Relaxed surfaces of Ba5Ti2Re2O13 (Cmcm)

Miller indices refer to the conventional cell with roughly a = 5.7 Å, b = 37.5 Å, c = 5.7 Å. A slab's termination, or an adsorbate's site, needn't be the most stable one. Unless it was free, the lattice is the bulk crystal's, which may come from another functional.

A (010) slab (20 Ba, 52 O, 8 Re and 8 Ti atoms), relaxed in r2SCAN:
88
Lattice="8.0306 0 0 -0.0002 8.0428 0 0 0 31.9549" pbc="T T F"
O 1.002 1.004 7.908
O 5.017 5.025 7.908
O 5.017 1.004 7.978
Ba 3.009 3.014 8.016
Ba 7.024 3.014 8.016
O 1.002 5.025 7.978
Ba 3.009 7.036 8.016
Ba 7.024 7.036 8.016
Re 1.002 1.004 9.914
O 3.02 1.003 9.901
Ti 5.017 1.004 9.876
O 7.014 1.004 9.901
O 1.002 3.026 9.904
O 5.017 3.002 9.904
Ti 1.002 5.025 9.876
O 2.999 5.025 9.901
Re 5.017 5.025 9.914
O 7.036 5.025 9.901
O 1.002 7.024 9.904
O 5.017 7.048 9.904
O 5.017 1.004 11.942
O 1.002 5.025 11.942
O 1.002 1.004 11.972
Ba 3.009 3.014 11.974
Ba 7.025 3.014 11.974
O 5.017 5.025 11.972
Ba 3.009 7.036 11.974
Ba 7.024 7.036 11.974
Ti 1.002 1.004 13.964
O 3 1.004 13.963
Re 5.017 1.004 13.96
O 7.034 1.004 13.963
O 1.002 3.001 13.963
O 5.017 3.028 13.963
Re 1.002 5.025 13.96
O 3.018 5.025 13.963
Ti 5.017 5.025 13.964
O 7.015 5.025 13.963
O 1.001 7.049 13.963
O 5.017 7.022 13.963
O 1.002 1.004 15.961
O 5.017 1.004 15.994
Ba 3.009 3.014 15.977
Ba 7.025 3.014 15.977
O 1.002 5.025 15.994
O 5.017 5.025 15.961
Ba 3.009 7.036 15.977
Ba 7.025 7.036 15.977
Re 1.002 1.004 17.994
O 3.019 1.004 17.992
Ti 5.017 1.004 17.991
O 7.016 1.004 17.992
O 1.002 3.028 17.992
O 5.017 3.001 17.992
Ti 1.002 5.025 17.991
O 3 5.025 17.992
Re 5.017 5.025 17.994
O 7.034 5.025 17.992
O 1.002 7.022 17.992
O 5.017 7.049 17.992
O 1.002 1.004 20.012
O 5.017 1.003 19.983
Ba 3.01 3.014 19.981
Ba 7.025 3.014 19.981
O 1.002 5.025 19.983
O 5.017 5.025 20.012
Ba 3.009 7.036 19.981
Ba 7.025 7.036 19.981
Re 5.017 1.004 22.041
Re 1.002 5.025 22.041
Ti 1.002 1.003 22.079
O 2.999 1.004 22.054
O 7.035 1.003 22.054
O 1.002 3.002 22.05
O 5.017 3.026 22.05
O 3.02 5.025 22.054
Ti 5.017 5.025 22.079
O 7.014 5.025 22.054
O 1.002 7.048 22.05
O 5.017 7.023 22.05
Ba 3.01 3.014 23.939
Ba 7.025 3.014 23.939
Ba 3.01 7.036 23.939
Ba 7.025 7.036 23.939
O 1.002 1.003 23.977
O 5.017 1.003 24.047
O 1.001 5.025 24.047
O 5.017 5.025 23.977
